Relaxed structures: P63/mmc Ta2AlC(0001) on P63/mmc Ru(0001)

3 cells of Ta2AlC(0001) on 4 of Ru(0001), with [01-10] along [11-20]; the film is strained by +1.6% and +1.6% in the plane and −1.1% along its normal. The learned potential PET-MAD placed the film on the substrate, for up to three pairs of terminations. DFT then relaxed up to 6 Å on each side of the interface, with the rest of the substrate held and the rest of the film rigid, and the same atoms of each slab alone.

The interface (6 Al, 6 C, 24 Ru and 12 Ta atoms), relaxed in r2SCAN+rVV10:
48
Lattice="5.3983 0 0 -2.6992 4.6751 0 0 0 38.4" pbc="T T F"
Ru 0.001 1.557 6.991
Ru 2.7 1.557 6.991
Ru -1.349 3.895 6.991
Ru 1.35 3.895 6.991
Ru 1.35 0.779 9.044
Ru 4.049 0.779 9.044
Ru 0 3.117 9.044
Ru 2.699 3.117 9.044
Ru -0.001 1.557 11.195
Ru 2.699 1.557 11.195
Ru -1.35 3.895 11.195
Ru 1.349 3.895 11.195
Ru 1.347 0.774 13.321
Ru 4.044 0.793 13.321
Ru -0.01 3.121 13.336
Ru 2.677 3.122 13.319
Ru 0.033 1.555 15.432
Ru 2.696 1.561 15.445
Ru -1.38 3.865 15.433
Ru 1.332 3.933 15.432
Ru 1.434 0.68 17.562
Ru 4.085 0.923 17.567
Ru -0.009 3.122 17.552
Ru 2.56 3.09 17.565
Ta 0.862 1.593 19.843
Ta -1.753 3.119 19.843
Ta 0.878 4.625 19.839
C 2.693 1.554 21.061
C 2.695 4.67 21.076
C -0.004 3.112 21.15
Ta 1.789 0.004 22.333
Ta 4.486 1.541 22.335
Ta 1.806 3.11 22.332
Al 0.895 1.554 24.54
Al 3.594 3.112 24.54
Al 0.895 4.671 24.54
Ta 4.493 1.553 26.748
Ta 1.794 3.112 26.748
Ta -0.905 4.67 26.748
C 2.695 1.552 27.99
C -0.005 3.111 27.99
C 2.695 4.669 27.99
Ta 0.894 1.553 29.221
Ta 3.593 3.111 29.221
Ta 0.894 4.669 29.221
Al 4.502 1.55 31.423
Al 1.803 3.108 31.423
Al -0.897 4.667 31.423

The strained slab of P63/mmc Ta2AlC(0001) alone (6 Al, 6 C and 12 Ta atoms), relaxed in r2SCAN+rVV10:
24
Lattice="5.3983 0 0 -2.6992 4.6751 0 0 0 25.6" pbc="T T F"
Ta 0.882 1.543 7.056
Ta 3.581 3.101 7.056
Ta 0.882 4.66 7.056
C 2.686 1.55 8.222
C -0.013 3.109 8.222
C 2.686 4.667 8.222
Ta 4.488 1.555 9.475
Ta 1.789 3.114 9.475
Ta -0.91 4.672 9.475
Al 0.888 1.554 11.699
Al 3.587 3.113 11.699
Al 0.888 4.671 11.699
Ta 4.487 1.554 13.906
Ta 1.787 3.112 13.906
Ta -0.912 4.671 13.906
C 2.688 1.553 15.149
C -0.011 3.111 15.149
C 2.688 4.67 15.149
Ta 0.887 1.553 16.379
Ta 3.586 3.111 16.379
Ta 0.887 4.67 16.379
Al 4.495 1.55 18.582
Al 1.796 3.109 18.582
Al -0.903 4.667 18.582
